Relaxed surfaces of CaCd2O6 (Pbca)

Miller indices refer to the conventional cell with roughly a = 16.0 Å, b = 5.3 Å, c = 5.3 Å. A slab's termination, or an adsorbate's site, needn't be the most stable one. Unless it was free, the lattice is the bulk crystal's, which may come from another functional.

A (100) slab (4 Ca, 8 Cd and 24 O atoms), relaxed in r2SCAN:
36
Lattice="5.3343 0 0 0 5.3486 0 0 0 29.2446" pbc="T T F"
O 2.193 0.491 7.58
O 0.475 3.165 7.58
Cd 2.647 2.67 7.966
Cd 0.02 5.344 7.966
O 4.876 2.228 8.265
O 3.125 4.902 8.265
O 2.288 2.26 10.19
O 0.379 4.935 10.19
Ca 0 2.659 10.585
Ca 2.668 5.333 10.585
O 4.907 0.43 11.106
O 3.094 3.104 11.106
O 2.23 0.422 12.859
O 0.437 3.096 12.859
Cd 2.658 2.654 13.322
Cd 0.009 5.328 13.322
O 4.906 2.233 13.704
O 3.096 4.907 13.704
O 2.239 2.233 15.541
O 0.429 4.907 15.541
Cd 5.326 2.654 15.923
Cd 2.676 5.328 15.923
O 4.897 0.422 16.386
O 3.104 3.096 16.386
O 2.24 0.43 18.138
O 0.427 3.104 18.138
Ca 2.667 2.659 18.66
Ca 0 5.333 18.66
O 4.955 2.26 19.054
O 3.046 4.935 19.054
O 2.209 2.228 20.98
O 0.458 4.902 20.98
Cd 5.314 2.67 21.279
Cd 2.688 5.344 21.279
O 4.86 0.491 21.665
O 3.142 3.165 21.665

A (001) slab (8 Ca, 16 Cd and 48 O atoms), relaxed in r2SCAN:
72
Lattice="5.3343 0 0 0 16.0596 0 0 0 23.9227" pbc="T T F"
O 2.2 3.096 7.48
O 4.867 4.934 7.48
O 4.877 10.273 7.547
O 2.21 13.817 7.547
Ca 5.333 8.035 7.947
Ca 2.666 16.054 7.947
Cd 0.002 2.81 8.022
Cd 2.669 5.22 8.022
O 2.212 8.519 7.971
O 4.879 15.57 7.971
Cd 2.754 10.751 8.093
Cd 0.087 13.338 8.093
O 0.492 0.604 8.271
O 3.116 2.283 8.334
O 0.449 5.747 8.334
O 3.159 7.426 8.271
O 0.481 11.101 8.355
O 3.149 12.988 8.355
O 0.438 3.14 10.228
O 3.105 4.89 10.228
O 0.292 8.44 10.199
O 2.959 15.65 10.199
O 3.146 10.337 10.286
O 0.479 13.753 10.286
Ca 2.634 8.052 10.489
Ca 5.301 16.037 10.489
Cd 2.667 2.653 10.611
Cd 0 5.377 10.611
Cd 0.034 10.692 10.676
Cd 2.701 13.397 10.676
O 4.896 2.243 11.022
O 2.229 5.787 11.022
O 2.195 0.461 11.128
O 4.863 7.569 11.128
O 2.234 11.179 11.095
O 4.902 12.911 11.095
O 2.234 3.149 12.828
O 4.902 4.881 12.828
O 2.195 8.491 12.794
O 4.863 15.598 12.794
O 4.896 10.273 12.901
O 2.229 13.817 12.901
Cd 0.034 2.663 13.247
Cd 2.701 5.367 13.247
Cd 2.667 10.683 13.312
Cd 0 13.407 13.312
Ca 2.634 0.023 13.434
Ca 5.301 8.007 13.434
O 3.146 2.307 13.636
O 0.479 5.723 13.636
O 0.292 0.41 13.724
O 2.959 7.62 13.724
O 0.438 11.17 13.695
O 3.105 12.92 13.695
O 0.481 3.071 15.568
O 3.149 4.959 15.568
O 3.116 10.312 15.588
O 0.449 13.777 15.588
O 0.492 8.634 15.652
O 3.159 15.456 15.652
Cd 2.754 2.722 15.829
Cd 0.087 5.308 15.829
Cd 0.002 10.839 15.901
Cd 2.669 13.25 15.901
Ca 5.333 0.006 15.976
O 2.212 0.489 15.952
O 4.879 7.54 15.952
Ca 2.666 8.024 15.976
O 4.877 2.243 16.376
O 2.21 5.787 16.376
O 2.2 11.126 16.443
O 4.867 12.964 16.443

A (010) slab (8 Ca, 16 Cd and 48 O atoms), relaxed in r2SCAN:
72
Lattice="5.3486 0 0 0 16.0596 0 0 0 23.9009" pbc="T T F"
O 0.474 3.117 7.526
O 2.2 11.146 7.526
O 2.218 5.812 7.552
O 0.456 13.842 7.552
O 2.23 0.501 7.767
O 0.445 8.531 7.767
Ca 0.001 0.009 7.934
Ca 2.673 8.039 7.934
Cd 0.072 5.283 8.017
Cd 2.602 13.313 8.017
Cd 2.652 2.715 8.064
Cd 0.022 10.745 8.064
O 3.14 4.923 8.311
O 4.882 7.487 8.297
O 4.883 12.953 8.311
O 3.141 15.517 8.297
O 4.901 2.295 8.363
O 3.122 10.325 8.363
O 2.246 2.269 10.25
O 0.471 4.911 10.237
O 2.32 7.567 10.168
O 0.429 10.299 10.25
O 2.203 12.941 10.237
O 0.354 15.597 10.168
Ca 0.034 8.012 10.544
Ca 2.64 16.042 10.544
Cd 5.346 2.679 10.618
Cd 2.728 5.341 10.598
Cd 2.676 10.709 10.618
Cd 5.295 13.371 10.598
O 4.911 0.443 11.043
O 3.112 8.472 11.043
O 3.124 3.131 11.076
O 4.948 5.768 11.079
O 4.899 11.161 11.076
O 3.075 13.798 11.079
O 0.45 3.131 12.825
O 2.274 5.768 12.821
O 2.225 11.161 12.825
O 0.401 13.798 12.821
O 2.237 0.443 12.858
O 0.437 8.472 12.858
Cd 2.672 2.679 13.283
Cd 0.054 5.341 13.302
Cd 0.002 10.709 13.283
Cd 2.62 13.371 13.302
Ca 2.708 8.012 13.357
Ca 5.315 16.042 13.357
O 4.92 2.269 13.651
O 3.145 4.911 13.664
O 4.995 7.567 13.732
O 3.103 10.299 13.651
O 4.877 12.941 13.664
O 3.028 15.597 13.732
O 2.227 2.295 15.538
O 0.447 10.325 15.538
O 0.466 4.923 15.59
O 2.208 7.487 15.604
O 2.209 12.953 15.59
O 0.466 15.517 15.604
Cd 5.326 2.715 15.837
Cd 2.697 10.745 15.837
Cd 2.747 5.283 15.883
Cd 5.276 13.313 15.883
Ca 2.675 0.009 15.967
Ca 5.348 8.039 15.967
O 4.904 0.501 16.134
O 3.119 8.531 16.134
O 4.892 5.812 16.349
O 3.131 13.842 16.349
O 3.149 3.117 16.375
O 4.874 11.146 16.375
